Relaxed point defects in Cu2HgSnS4 (I-42m)

Each is one defect in a periodic cell, named by the atoms that it adds and removes. Nearby atoms may have rearranged, and its site needn't be the most stable one. Unless it was free, the lattice is the bulk crystal's, which may come from another functional.

P in place of one S atom (Cu12Hg6PS23Sn6, charge +1), loosely relaxed in r2SCAN:
48
Lattice="2.7935 -8.3805 -5.4646 2.7935 8.3805 -5.4646 8.3805 -2.7935 5.4646" pbc="T T T"
S 6.953 -1.293 -9.267
Cu 5.609 -2.776 -8.103
Cu 8.558 -0.139 -8.103
S 9.949 -1.626 -7.069
S 6.951 -4.263 -6.976
S 4.303 -1.263 -6.957
S 4.187 4.328 -6.901
P 7.803 0.957 -6.32
Sn 11.076 -0.082 -5.593
Sn 5.612 -5.628 -5.457
Hg 8.367 -2.826 -5.376
Hg 2.759 2.73 -5.395
Sn 5.468 5.785 -5.363
Sn 5.688 -0.062 -5.315
S 9.088 1.05 -4.56
S 6.837 4.338 -3.97
S 6.949 -6.972 -3.914
S 4.247 -4.265 -3.936
S 9.9 -4.282 -3.91
S 12.403 -1.243 -3.886
S 4.315 1.371 -3.895
S 6.782 -1.593 -3.773
Cu 2.443 -5.16 -3.048
Cu 8.449 -5.664 -2.787
Cu 8.267 -0.182 -2.771
Cu 11.188 -2.811 -2.7
Cu 2.86 0.049 -2.732
Cu 5.633 2.83 -2.726
Cu 5.476 -2.971 -2.462
S 9.755 -1.412 -1.568
S 7.12 1.478 -1.603
S 9.726 -7.101 -1.547
S 7.191 -4.202 -1.529
S 4.12 -1.424 -1.479
S 1.469 1.442 -1.547
S 9.73 4.179 -1.54
Hg 4.847 -5.021 -0.698
Hg 11.177 -5.59 -0.076
Hg 5.661 0.096 -0.061
Hg 11.113 -11.048 0.024
Sn 8.404 -2.76 -0.026
Sn 8.445 2.774 0.001
S 9.828 -4.053 1.489
S 7.079 -1.418 1.493
S 9.774 1.482 1.594
Cu 5.705 -2.889 2.521
Cu 8.425 -0.005 2.72
Cu 8.724 -5.137 3.069

P in place of one S atom (Cu24Hg12PS47Sn12, charge -1), relaxed in r2SCAN:
96
Lattice="-8.3805 -8.3805 -5.4646 8.3805 -8.3805 -5.4646 5.587 -5.587 10.9292" pbc="T T T"
Hg 0.002 -16.754 -10.889
S -1.464 -15.267 -9.392
Cu 0.01 -13.949 -8.168
P 1.338 -15.429 -7.175
S -1.362 -12.485 -7.016
S 4.248 -12.52 -6.96
Hg 2.616 -14.152 -5.564
Sn 0.055 -16.699 -5.532
Hg -2.73 -13.994 -5.45
Sn 0.009 -11.198 -5.453
Sn 5.589 -11.17 -5.47
Hg 2.796 -8.401 -5.469
Hg 2.767 -19.493 -5.437
S 4.262 -15.395 -3.9
S 1.362 -12.499 -3.91
S 6.949 -12.485 -3.923
S -6.893 -9.853 -3.937
S -1.357 -9.858 -3.934
S 4.272 -9.815 -3.921
S 1.312 -6.958 -3.93
S -4.222 -6.928 -3.934
Cu 2.773 -16.759 -2.772
Cu -0.01 -13.976 -2.779
Cu -2.802 -11.207 -2.751
Cu 2.77 -5.616 -2.757
Cu 5.594 -13.928 -2.741
Cu 2.81 -11.154 -2.746
Cu 8.407 -11.145 -2.717
Cu -5.584 -8.403 -2.701
Cu -0.026 -8.414 -2.732
Cu 5.614 -8.352 -2.716
Cu -2.798 -5.581 -2.697
S 4.109 -18.217 -1.557
S 1.442 -15.307 -1.562
S 7.053 -15.289 -1.563
S -1.455 -12.649 -1.553
S 1.447 -4.156 -1.566
S 4.126 -12.62 -1.54
S -4.103 -9.745 -1.54
S 1.46 -9.717 -1.544
S 7.031 -9.73 -1.532
S -1.459 -7.061 -1.536
S 4.129 -7.031 -1.542
Hg 5.592 -16.761 -0.04
Hg -0.005 -16.75 -0.012
Sn 2.779 -13.97 -0.018
Sn 8.39 -13.97 -0.003
Hg -0.017 -11.167 -0.015
Hg 5.6 -11.154 -0.002
Sn -2.817 -8.368 0.02
Sn 2.793 -8.373 -0.002
Hg -0.017 -5.586 0
Sn 2.793 -2.824 -0.026
S 7.043 -18.183 1.523
S 4.109 -15.327 1.517
S 9.709 -15.322 1.548
S 7.017 -12.664 1.538
S 1.432 -12.645 1.528
S -1.471 -9.736 1.538
S 4.099 -9.738 1.548
S 1.441 -7.051 1.54
S 4.125 -4.159 1.523
S 9.668 -9.722 1.555
S 7.029 -7.091 1.555
Cu 2.757 -16.766 2.7
Cu -0.024 -13.974 2.72
Cu 5.559 -14.006 2.721
Cu 11.165 -13.981 2.723
Cu -2.81 -11.185 2.739
Cu 2.764 -11.202 2.736
Cu 8.342 -11.194 2.716
Cu -0.021 -8.399 2.715
Cu 5.563 -8.417 2.731
Cu 2.782 -5.6 2.73
Cu 8.389 -16.779 2.771
S 1.321 -15.429 3.906
S 6.91 -15.436 3.923
S -1.341 -12.513 3.93
S 4.247 -12.523 3.904
S 9.811 -12.527 3.898
S 6.913 -9.852 3.927
S 1.329 -9.843 3.921
S 4.24 -6.937 3.92
S 1.354 -4.245 3.931
Sn 11.149 -11.185 5.438
Hg 2.794 -13.983 5.451
Sn -0.001 -11.177 5.474
Sn 5.572 -11.186 5.466
Hg 2.789 -8.384 5.469
Sn 5.572 -5.584 5.457
S 9.807 -9.855 6.988
S 4.243 -9.843 7.014
S 6.907 -6.931 6.997
S 4.235 -4.253 6.999
Cu 5.579 -8.38 8.209
S 4.141 -7.027 9.397

P in place of one S atom (Cu24Hg12PS47Sn12, atomic moments summing to 0.8 μB), relaxed in r2SCAN:
96
Lattice="-8.3805 -8.3805 -5.4646 8.3805 -8.3805 -5.4646 5.587 -5.587 10.9292" pbc="T T T"
Hg 0.005 -16.756 -10.907
S -1.457 -15.281 -9.385
Cu 0.014 -13.929 -8.198
P 1.344 -15.424 -7.184
S -1.355 -12.499 -7.006
S 4.251 -12.514 -6.964
Hg 2.609 -14.127 -5.573
Sn 0.055 -16.712 -5.531
Sn 5.587 -11.169 -5.46
Hg 2.801 -8.391 -5.461
Hg 2.767 -19.514 -5.441
Hg -2.746 -14.009 -5.443
Sn 0.008 -11.194 -5.446
S 4.244 -15.39 -3.919
S 1.364 -12.506 -3.905
S 6.946 -12.489 -3.918
S -1.363 -9.861 -3.924
S 4.269 -9.816 -3.909
S 1.309 -6.957 -3.926
S -4.212 -6.908 -3.946
Cu 2.783 -16.763 -2.771
Cu -0.014 -13.978 -2.773
Cu 5.583 -13.941 -2.751
Cu -5.58 -8.377 -2.762
Cu 2.768 -5.623 -2.752
Cu -2.823 -11.204 -2.736
Cu 2.814 -11.168 -2.737
Cu 8.403 -11.15 -2.716
Cu -0.029 -8.415 -2.732
Cu 5.612 -8.363 -2.707
Cu -2.786 -5.564 -2.702
S 4.117 -18.222 -1.559
S 1.446 -15.309 -1.561
S 7.044 -15.292 -1.568
S -1.461 -12.643 -1.553
S -4.135 -9.726 -1.552
S 1.447 -4.155 -1.567
S 4.134 -12.628 -1.533
S 1.459 -9.723 -1.547
S 7.031 -9.74 -1.526
S -1.461 -7.055 -1.54
S 4.128 -7.038 -1.54
Hg -0.005 -16.75 -0.01
Hg 5.573 -16.741 -0.043
Sn 2.778 -13.972 -0.011
Sn 8.383 -13.971 -0.005
Hg -0.014 -11.166 -0.012
Hg 5.599 -11.16 0.012
Sn -2.823 -8.366 0.007
Sn 2.79 -8.381 -0.001
Hg -0.015 -5.585 0.001
Sn 2.797 -2.83 -0.028
S 7.047 -18.168 1.516
S 4.105 -15.329 1.532
S 9.711 -15.319 1.543
S 7.02 -12.667 1.549
S 1.43 -12.644 1.531
S -1.483 -9.733 1.531
S 1.437 -7.055 1.537
S 4.123 -4.163 1.528
S 1.479 -1.481 1.517
S 4.102 -9.74 1.551
S 9.68 -9.723 1.551
S 7.037 -7.093 1.552
Cu 2.76 -16.789 2.713
Cu -0.02 -13.976 2.726
Cu 5.561 -14.009 2.728
Cu 11.159 -13.987 2.727
Cu -2.82 -11.195 2.721
Cu 2.765 -11.199 2.733
Cu 8.345 -11.194 2.712
Cu -0.029 -8.398 2.709
Cu 5.567 -8.418 2.729
Cu 2.775 -5.605 2.726
Cu 8.395 -16.768 2.771
S 1.326 -15.433 3.907
S 6.916 -15.434 3.933
S -1.345 -12.509 3.922
S 4.246 -12.52 3.905
S 9.82 -12.522 3.903
S 6.918 -9.852 3.927
S 1.326 -9.837 3.913
S 4.242 -6.938 3.913
S 1.35 -4.252 3.928
Hg 2.804 -13.986 5.446
Sn 11.158 -11.183 5.446
Sn -0.004 -11.168 5.464
Sn 5.573 -11.184 5.467
Hg 2.789 -8.384 5.465
Sn 5.574 -5.591 5.454
S 9.807 -9.861 6.993
S 4.249 -9.831 7.012
S 6.912 -6.929 6.999
S 4.228 -4.263 6.993
Cu 5.583 -8.372 8.21
S 4.137 -7.031 9.398

One interstitial H atom (Cu12HHg6S24Sn6, charge +1), loosely relaxed in r2SCAN:
49
Lattice="2.7935 -8.3805 -5.4646 2.7935 8.3805 -5.4646 8.3805 -2.7935 5.4646" pbc="T T T"
Cu 5.585 -2.798 -8.194
H 6.246 1.891 -7.462
S 6.921 -4.256 -7.005
S 9.848 -1.378 -7.006
S 4.245 -1.345 -7.029
S 4.206 4.265 -6.966
S 7.177 1.126 -6.783
Sn 5.584 -5.609 -5.48
Hg 8.387 -2.835 -5.472
Sn 5.507 -0.113 -5.357
S 4.295 -4.195 -3.95
S 12.511 -1.334 -3.951
S 6.937 -6.923 -3.933
S 9.858 -4.243 -3.918
S 6.961 -1.365 -3.895
S 9.843 1.329 -3.908
S 4.249 1.352 -3.896
S 6.887 4.258 -3.888
S 4.236 6.918 -3.931
Cu 2.479 -5.17 -3.152
Cu 5.672 -8.462 -2.818
Cu 8.397 -5.592 -2.761
Cu 5.614 -2.786 -2.696
Cu 11.183 -2.788 -2.729
Cu 2.791 0.005 -2.733
Cu 8.384 0 -2.726
Cu 5.578 2.779 -2.694
S 9.712 -7.058 -1.567
S 7.082 -4.132 -1.562
S 9.731 -1.456 -1.553
S 1.447 1.454 -1.561
S 4.142 -1.455 -1.548
S 7.055 1.453 -1.543
S 9.719 4.128 -1.549
Sn 8.358 -8.375 -0.025
Hg 11.114 -5.578 -0.047
Sn 2.803 -2.773 -0.004
Sn 8.396 -2.773 0.003
Hg 5.607 -0.001 -0.015
Hg 11.133 -0.027 0.02
Sn 8.389 2.793 0.002
Hg 5.739 -5.372 0.156
S 9.726 -4.125 1.543
S 7.046 -1.453 1.54
S 9.725 1.462 1.552
Cu 8.38 -5.576 2.728
Cu 5.6 -2.798 2.717
Cu 8.386 0.004 2.722
Hg 8.398 -2.809 5.426

One interstitial H atom (Cu12HHg6S24Sn6, charge -1), loosely relaxed in r2SCAN:
49
Lattice="2.7935 -8.3805 -5.4646 2.7935 8.3805 -5.4646 8.3805 -2.7935 5.4646" pbc="T T T"
Cu 5.63 -2.866 -8.246
Cu 8.368 0 -8.169
S 6.956 -4.307 -7.01
S 4.341 -1.382 -7.041
S 6.944 1.375 -6.987
S 4.241 4.252 -7.003
S 9.7 -1.346 -6.831
Sn 5.541 -5.581 -5.473
Sn 5.618 0.009 -5.477
Sn 5.6 5.564 -5.465
Hg 2.824 -2.593 -5.379
Sn 11.185 0.015 -5.409
Hg 8.287 -2.884 -5.338
S 6.88 -6.946 -3.982
S 4.248 1.33 -3.957
S 9.869 -4.331 -3.925
S 4.231 -4.235 -3.948
S 12.567 -1.361 -3.947
S 6.9 -1.323 -3.875
S 9.834 1.367 -3.914
S 6.945 4.213 -3.947
S 4.269 6.915 -3.933
H 8.504 -8.519 -2.887
Cu 8.397 -5.682 -2.765
Cu 11.249 -2.9 -2.789
Cu 2.788 -0.024 -2.806
Cu 5.612 2.752 -2.783
Cu 2.791 -5.576 -2.737
Cu 5.622 -2.857 -2.714
Cu 8.478 -0.079 -2.742
Cu 8.23 5.556 -2.626
S 9.803 -1.587 -1.661
S 7.156 -4.155 -1.636
S 4.12 -1.512 -1.594
S 1.471 1.445 -1.591
S 7.11 1.421 -1.618
S 9.706 4.149 -1.572
S 9.758 -6.946 -1.386
Hg 5.552 0.03 -0.209
Hg 5.731 -5.481 -0.1
Hg 11.108 -0.116 -0.134
Hg 0.038 -0.011 -0.047
Sn 8.414 2.754 -0.025
Sn 8.195 -2.561 0.072
S 9.676 -4.097 1.52
S 9.759 1.403 1.505
S 6.542 -0.975 1.944
Cu 8.39 -5.56 2.716
Cu 8.418 0.091 2.829

One interstitial Na atom (Cu12Hg6NaS24Sn6, charge -1), loosely relaxed in r2SCAN:
49
Lattice="2.7935 -8.3805 -5.4646 2.7935 8.3805 -5.4646 8.3805 -2.7935 5.4646" pbc="T T T"
Cu 5.621 -2.816 -8.203
Cu 8.409 -0.043 -8.204
Cu 5.603 2.71 -8.17
S 9.804 -1.401 -6.964
S 4.309 -1.296 -7.047
S 6.978 1.301 -6.977
S 4.24 4.151 -6.999
S 6.966 -4.209 -6.946
Hg 2.975 -2.805 -5.533
Sn 5.691 -5.61 -5.418
Sn 11.154 -0.095 -5.409
Sn 5.586 0.02 -5.43
Sn 5.519 5.533 -5.442
Hg 8.435 -2.88 -5.293
Hg 8.312 2.729 -5.326
S 6.984 -7.007 -3.916
S 4.258 -4.326 -3.922
S 12.538 -1.417 -3.905
S 6.915 -1.291 -3.869
S 9.861 1.286 -3.889
S 4.298 1.426 -3.924
S 6.915 4.31 -3.879
S 4.238 6.935 -3.929
S 9.607 -4.235 -3.581
Cu 2.797 0.058 -2.86
Cu 5.58 -2.816 -2.786
Cu 11.126 -2.791 -2.703
Cu 8.364 0.06 -2.622
Cu 5.644 2.842 -2.64
Cu 8.144 -5.592 -2.402
S 10.052 4.359 -2.098
S 3.968 -1.569 -1.666
S 9.711 -1.42 -1.482
S 1.572 1.429 -1.492
S 9.694 -7.083 -1.422
S 6.874 -4.068 -1.36
S 7.166 1.628 -1.446
Hg 5.604 -0.131 -0.588
Sn 8.727 3.431 -0.006
Sn 8.376 -2.761 0.054
Hg 11.022 0.078 0.112
Na 6.942 1.496 1.289
S 9.853 -4.156 1.394
S 7.02 -1.267 1.429
S 9.687 1.484 1.645
Cu 8.543 -5.704 2.613
Cu 5.593 -2.654 2.654
Cu 8.478 -0.078 2.891
Hg 8.349 -2.851 5.334

One interstitial Na atom (Cu12Hg6NaS24Sn6, atomic moments summing to 0.7 μB), relaxed in r2SCAN:
49
Lattice="2.7935 -8.3805 -5.4646 2.7935 8.3805 -5.4646 8.3805 -2.7935 5.4646" pbc="T T T"
Cu 5.602 -2.805 -8.174
Cu 5.594 2.728 -8.168
S 6.967 -4.209 -6.956
S 9.832 -1.381 -6.98
S 4.286 -1.302 -7.013
S 6.97 1.306 -6.998
S 4.236 4.177 -7.002
Hg 2.937 -2.786 -5.48
Sn 5.68 -5.589 -5.421
Sn 11.151 -0.065 -5.413
Sn 5.592 0.03 -5.438
Hg 8.329 2.741 -5.389
Sn 5.524 5.532 -5.436
Hg 8.413 -2.817 -5.348
S 6.977 -6.989 -3.927
S 4.252 -4.312 -3.917
S 12.524 -1.391 -3.901
S 6.925 -1.286 -3.879
S 9.858 1.327 -3.898
S 4.304 1.42 -3.912
S 6.938 4.292 -3.894
S 4.243 6.922 -3.907
S 9.709 -4.246 -3.722
Cu 2.799 0.069 -2.853
Cu 5.576 -2.797 -2.802
Cu 5.626 -8.419 -2.741
Cu 11.144 -2.798 -2.7
Cu 8.371 0.066 -2.654
Cu 5.65 2.839 -2.65
Cu 8.176 -5.544 -2.471
S 9.977 4.316 -1.885
S 3.954 -1.571 -1.681
S 9.727 -1.41 -1.517
S 1.566 1.434 -1.491
S 9.708 -7.052 -1.42
S 6.912 -4.049 -1.424
S 7.131 1.576 -1.442
Hg 5.577 -0.213 -0.519
Sn 8.399 -2.753 0.007
Hg 0.022 0 -0.033
Sn 8.648 3.217 -0.032
Hg 11.082 0.057 0.085
Na 6.89 1.397 1.332
S 9.793 -4.119 1.444
S 7.052 -1.327 1.464
S 9.695 1.484 1.618
Cu 8.515 -5.638 2.637
Cu 5.616 -2.688 2.655
Cu 8.479 -0.069 2.911

One interstitial Na atom (Cu24Hg12NaS48Sn12, charge +1), relaxed in r2SCAN:
97
Lattice="-8.3805 -8.3805 -5.4646 8.3805 -8.3805 -5.4646 5.587 -5.587 10.9292" pbc="T T T"
Cu -0.007 -13.972 -8.206
S 1.317 -15.466 -7.042
S -1.334 -12.518 -7.011
S 4.231 -12.425 -6.996
Hg -2.782 -13.964 -5.461
Hg 2.569 -13.956 -5.478
Na 5.577 -13.966 -5.461
Sn -5.565 -11.16 -5.46
Sn -0.02 -11.159 -5.472
Sn 5.587 -10.973 -5.461
S 4.224 -15.507 -3.932
S -1.338 -15.42 -3.913
S 1.317 -12.476 -3.883
S 6.929 -12.439 -3.931
S -1.349 -9.842 -3.917
S 4.206 -9.767 -3.886
S -4.257 -6.932 -3.909
S 1.327 -6.915 -3.906
S 6.913 -6.927 -3.914
Cu -2.795 -11.204 -2.755
Cu -2.806 -5.568 -2.82
Cu 2.765 -16.794 -2.707
Cu -0.005 -13.97 -2.721
Cu 2.793 -11.157 -2.715
Cu 8.395 -11.157 -2.712
Cu -5.585 -8.404 -2.745
Cu 0.015 -8.403 -2.747
Cu 5.579 -8.354 -2.701
Cu 2.795 -5.581 -2.739
Cu 5.572 -13.997 -2.639
S -4.164 -9.785 -1.576
S 1.471 -4.093 -1.574
S 4.128 -18.234 -1.536
S 1.45 -15.311 -1.541
S 7.051 -15.328 -1.544
S -1.457 -12.63 -1.542
S 4.121 -12.628 -1.543
S 1.454 -9.718 -1.531
S 7.033 -9.716 -1.542
S -1.445 -7.119 -1.523
S 4.119 -7.022 -1.525
Hg 5.611 -22.305 0.022
Hg 5.566 -16.764 0.001
Sn 2.794 -13.983 0.002
Sn 8.37 -13.968 -0.003
Hg 0.033 -11.221 -0.006
Hg 5.586 -11.182 0.002
Hg 11.132 -11.201 0.013
Sn -2.793 -8.578 0.008
Sn 2.816 -8.4 0.006
Sn 8.358 -8.397 0.015
Hg 0.215 -5.592 0.006
S 1.456 -18.215 1.545
S 7.034 -18.215 1.544
S -1.444 -15.293 1.542
S 4.134 -15.312 1.547
S 9.714 -15.294 1.54
S -4.127 -12.616 1.534
S 7.034 -12.636 1.543
S 9.704 -9.733 1.549
S 4.12 -4.154 1.54
S 1.452 -1.46 1.539
S 1.475 -12.641 1.554
S -1.419 -9.789 1.586
S 4.141 -9.727 1.557
S 1.472 -7.088 1.588
Cu 2.797 -16.767 2.731
Cu 8.349 -16.732 2.709
Cu 0.014 -13.971 2.732
Cu 5.58 -13.967 2.729
Cu 11.168 -13.941 2.706
Cu 2.806 -11.183 2.737
Cu 8.368 -11.184 2.735
Cu 5.594 -8.385 2.736
Cu 2.8 -5.598 2.75
Cu -2.794 -11.203 2.765
Cu 0.009 -8.418 2.759
S 1.351 -15.423 3.918
S 6.914 -15.413 3.924
S -1.313 -12.52 3.929
S 4.255 -12.514 3.928
S 9.833 -12.511 3.917
S 1.36 -9.852 3.936
S 6.927 -9.84 3.925
S 4.259 -6.932 3.926
S 1.329 -4.262 3.913
Hg 8.338 -13.924 5.447
Hg 2.796 -13.957 5.463
Sn 0.001 -11.167 5.476
Sn 5.584 -11.168 5.468
Sn 11.163 -11.179 5.469
Hg 2.787 -8.364 5.469
Hg 8.375 -8.386 5.465
Sn 5.587 -5.586 5.466
S 4.256 -9.819 7.014
Cu 5.591 -8.353 8.184
S 4.165 -6.972 9.35

One interstitial Ag atom (AgCu12Hg6S24Sn6, charge +1), loosely relaxed in r2SCAN:
49
Lattice="2.7935 -8.3805 -5.4646 2.7935 8.3805 -5.4646 8.3805 -2.7935 5.4646" pbc="T T T"
Cu 5.722 -2.688 -8.096
S 6.961 -4.224 -6.97
S 4.278 -1.332 -6.964
S 9.813 -1.299 -6.997
S 6.91 1.355 -6.996
S 4.26 4.278 -7.024
Hg 2.821 -8.328 -5.48
Sn 5.591 -5.561 -5.463
Hg 2.811 -2.833 -5.497
Hg 3.002 2.785 -5.464
Hg 8.376 -2.726 -5.444
Sn 5.612 0.007 -5.436
Hg 8.37 2.754 -5.433
Sn 5.587 5.604 -5.444
S 6.93 -6.896 -3.911
S 4.26 -4.24 -3.911
S 9.813 -4.18 -3.881
S 6.924 -1.323 -3.877
S 12.54 -1.307 -3.927
S 4.24 1.297 -3.869
S 9.843 1.335 -3.891
S 6.918 4.252 -3.919
S 4.279 6.988 -3.929
Cu 11.3 -2.83 -2.791
Cu 5.513 2.844 -2.795
Cu 5.588 -8.326 -2.723
Cu 2.801 -5.563 -2.738
Cu 8.395 -5.583 -2.736
Cu 5.606 -2.812 -2.734
Cu 2.781 -0.036 -2.7
Cu 8.393 -0.006 -2.702
Cu 8.288 5.561 -2.648
S 9.719 -7.046 -1.553
S 7.007 -4.195 -1.558
S 4.146 -1.486 -1.551
S 1.483 1.475 -1.558
S 7.025 1.575 -1.556
S 9.758 4.183 -1.559
S 9.763 -1.582 -1.548
Sn 8.382 -8.367 0.011
Sn 8.371 -2.955 0.014
Hg 5.452 0.013 -0.006
Ag 8.466 0.023 0.036
Sn 8.389 2.966 0.026
S 9.765 -4.185 1.564
S 7.02 -1.555 1.569
S 9.786 1.621 1.603
Cu 8.375 -5.578 2.732
Cu 8.423 0.025 2.746

One interstitial Ag atom (AgCu12Hg6S24Sn6, charge -1), loosely relaxed in r2SCAN:
49
Lattice="2.7935 -8.3805 -5.4646 2.7935 8.3805 -5.4646 8.3805 -2.7935 5.4646" pbc="T T T"
Cu 5.652 -2.785 -8.17
Cu 8.368 -0.083 -8.151
Cu 5.616 2.694 -8.18
S 9.814 -1.426 -6.963
S 4.307 -1.308 -7.021
S 4.276 4.152 -7.009
S 6.968 -4.212 -6.929
S 6.965 1.292 -6.949
Hg 2.945 -2.855 -5.562
Sn 5.541 5.544 -5.451
Sn 5.648 -5.604 -5.432
Sn 11.149 -0.117 -5.388
Sn 5.576 0.009 -5.406
Hg 8.423 -2.878 -5.289
Hg 8.318 2.715 -5.303
S 6.89 -7.04 -3.916
S 4.257 -4.309 -3.906
S 12.56 -1.441 -3.908
S 9.861 1.268 -3.864
S 4.296 1.43 -3.912
S 6.909 4.303 -3.873
S 4.231 6.937 -3.948
S 6.911 -1.291 -3.848
S 9.571 -4.185 -3.521
Cu 5.576 -2.804 -2.75
Cu 2.784 0.077 -2.843
Cu 11.161 -2.788 -2.685
Cu 8.356 0.045 -2.601
Cu 5.637 2.838 -2.627
Cu 8.113 -5.652 -2.48
S 10.088 4.319 -2.09
S 3.997 -1.515 -1.645
S 1.527 1.497 -1.556
S 9.717 -1.427 -1.468
S 9.669 -7.111 -1.428
S 6.868 -4.116 -1.372
S 7.179 1.637 -1.448
Hg 5.591 -0.12 -0.43
Sn 8.384 -2.81 0.032
Sn 8.713 3.49 -0.028
Hg 11.05 0.082 0.089
Ag 6.961 1.65 1.238
S 9.886 -4.162 1.385
S 7.031 -1.344 1.434
S 9.742 1.546 1.6
Cu 8.581 -5.721 2.582
Cu 5.608 -2.704 2.68
Cu 8.439 -0.006 2.738
Hg 8.385 -2.83 5.295

One interstitial Ag atom (AgCu12Hg6S24Sn6, atomic moments summing to 0.7 μB), loosely relaxed in r2SCAN:
49
Lattice="2.7935 -8.3805 -5.4646 2.7935 8.3805 -5.4646 8.3805 -2.7935 5.4646" pbc="T T T"
Cu 5.719 -2.697 -8.101
S 6.973 -4.218 -6.959
S 4.283 -1.328 -6.969
S 9.808 -1.293 -6.99
S 6.923 1.361 -6.995
S 4.272 4.276 -7.032
Sn 5.599 -5.56 -5.46
Hg 2.82 -2.817 -5.484
Hg 8.4 -2.728 -5.418
Sn 5.613 0.019 -5.436
Hg 2.972 2.821 -5.443
Hg 8.388 2.777 -5.43
S 6.927 -6.903 -3.909
S 4.256 -4.247 -3.915
S 9.811 -4.187 -3.865
S 6.913 -1.331 -3.879
S 12.545 -1.317 -3.935
S 4.228 1.29 -3.874
S 9.836 1.334 -3.888
S 6.898 4.237 -3.923
S 4.274 6.982 -3.93
Cu 11.297 -2.833 -2.8
Cu 5.496 2.838 -2.798
Cu 5.586 -8.33 -2.728
Cu 2.802 -5.575 -2.738
Cu 8.388 -5.581 -2.739
Cu 5.599 -2.814 -2.727
Cu 2.775 -0.047 -2.697
Cu 8.387 -0.009 -2.707
Cu 11.165 2.799 -2.727
Cu 8.256 5.549 -2.644
S 9.727 -7.035 -1.555
S 7.012 -4.185 -1.556
S 9.792 -1.559 -1.577
S 1.494 1.485 -1.567
S 7.02 1.576 -1.595
S 9.768 4.202 -1.578
S 4.153 -1.477 -1.547
Sn 8.39 -8.354 0.01
Sn 8.39 -2.924 0.013
Sn 2.796 -2.771 0.011
Hg 5.494 0.016 -0.002
Ag 8.426 0.016 0.021
Hg 0.039 0.055 -0.029
Sn 8.409 2.948 0.024
S 9.766 -4.199 1.567
S 6.987 -1.565 1.611
S 9.802 1.575 1.64
Cu 8.387 0.006 2.729

One interstitial Mg atom (Cu12Hg6MgS24Sn6, charge +2), loosely relaxed in r2SCAN:
49
Lattice="2.7935 -8.3805 -5.4646 2.7935 8.3805 -5.4646 8.3805 -2.7935 5.4646" pbc="T T T"
Hg 5.605 0.003 -10.906
Cu 5.597 -2.794 -8.233
Cu 8.359 -0.007 -8.147
Cu 5.587 2.797 -8.138
S 4.282 -1.336 -7.032
S 6.961 1.367 -6.984
S 4.246 4.244 -6.986
S 9.84 -1.343 -6.88
Sn 5.495 -5.553 -5.58
Sn 5.605 0.029 -5.478
Hg 2.791 2.806 -5.453
Sn 5.561 5.574 -5.434
Hg 8.174 -2.997 -5.291
Hg 2.988 -2.602 -5.319
Sn 11.182 0.001 -5.26
S 6.885 -6.896 -4.019
S 4.233 -4.294 -3.922
S 9.86 -4.244 -3.888
S 6.918 -1.31 -3.907
S 4.252 1.334 -3.934
S 9.819 1.393 -3.852
S 6.94 4.279 -3.909
S 4.265 6.945 -3.901
S 12.565 -1.365 -3.845
Mg 8.367 -8.391 -2.942
Cu 5.574 -2.818 -2.779
Cu 2.77 -0.014 -2.809
Cu 5.594 2.807 -2.789
Cu 8.374 -5.58 -2.74
Cu 11.185 -2.791 -2.7
Cu 8.395 -0.003 -2.733
Cu 11.182 2.797 -2.671
Cu 8.396 5.559 -2.699
S 7.011 -4.15 -1.579
S 4.052 -1.53 -1.626
S 9.737 -1.44 -1.56
S 1.432 1.402 -1.597
S 7.098 1.527 -1.604
S 4.135 4.119 -1.604
S 9.745 4.147 -1.509
S 9.72 -7.06 -1.441
Hg 5.567 0 -0.454
Sn 8.435 -2.858 -0.104
Hg 5.586 -5.556 0.025
Sn 8.405 2.817 0.023
S 7.053 -1.499 1.439
S 9.673 -4.156 1.537
S 9.712 1.454 1.555
Cu 8.392 -0.025 2.711

One interstitial Mg atom (Cu12Hg6MgS24Sn6), loosely relaxed in r2SCAN:
49
Lattice="2.7935 -8.3805 -5.4646 2.7935 8.3805 -5.4646 8.3805 -2.7935 5.4646" pbc="T T T"
Cu 5.582 -2.838 -8.239
Cu 8.38 -0.034 -8.219
Cu 5.528 2.706 -8.172
S 4.312 -1.31 -7.065
S 6.946 -4.221 -6.982
S 9.749 -1.384 -6.951
S 6.948 1.31 -7.005
S 4.16 4.128 -6.987
Hg 3.014 -2.789 -5.514
Sn 5.671 -5.596 -5.442
Sn 11.101 -0.074 -5.405
Sn 5.601 -0.003 -5.442
Hg 8.304 2.736 -5.374
Sn 5.472 5.491 -5.448
Hg 8.375 -2.898 -5.299
S 7.015 -6.992 -3.926
S 4.238 -4.362 -3.916
S 12.478 -1.427 -3.919
S 6.917 -1.315 -3.853
S 9.805 1.297 -3.863
S 4.325 1.395 -3.905
S 6.905 4.29 -3.888
S 4.209 6.929 -3.95
S 9.732 -4.359 -3.767
Cu 2.803 0.032 -2.869
Cu 5.597 -2.869 -2.789
Cu 11.106 -2.843 -2.703
Cu 8.333 0.043 -2.569
Cu 5.663 2.814 -2.6
Cu 8.25 -5.579 -2.482
S 3.943 -1.657 -1.697
S 9.677 -1.489 -1.498
S 1.587 1.401 -1.496
S 9.708 -7.088 -1.428
S 6.935 -4.105 -1.396
S 7.11 1.565 -1.31
Hg 5.353 -0.14 -0.466
Sn 8.849 3.387 -0.238
Sn 8.346 -2.773 0.098
Hg 11.014 -0.04 0.126
Mg 7.052 1.476 1.272
S 9.856 -4.193 1.389
S 6.973 -1.174 1.418
S 9.627 1.444 1.608
Cu 8.484 -5.677 2.645
Cu 5.509 -2.602 2.638
Cu 8.472 -0.076 2.931
S 7.304 -3.841 3.226
Hg 8.323 -2.822 5.351
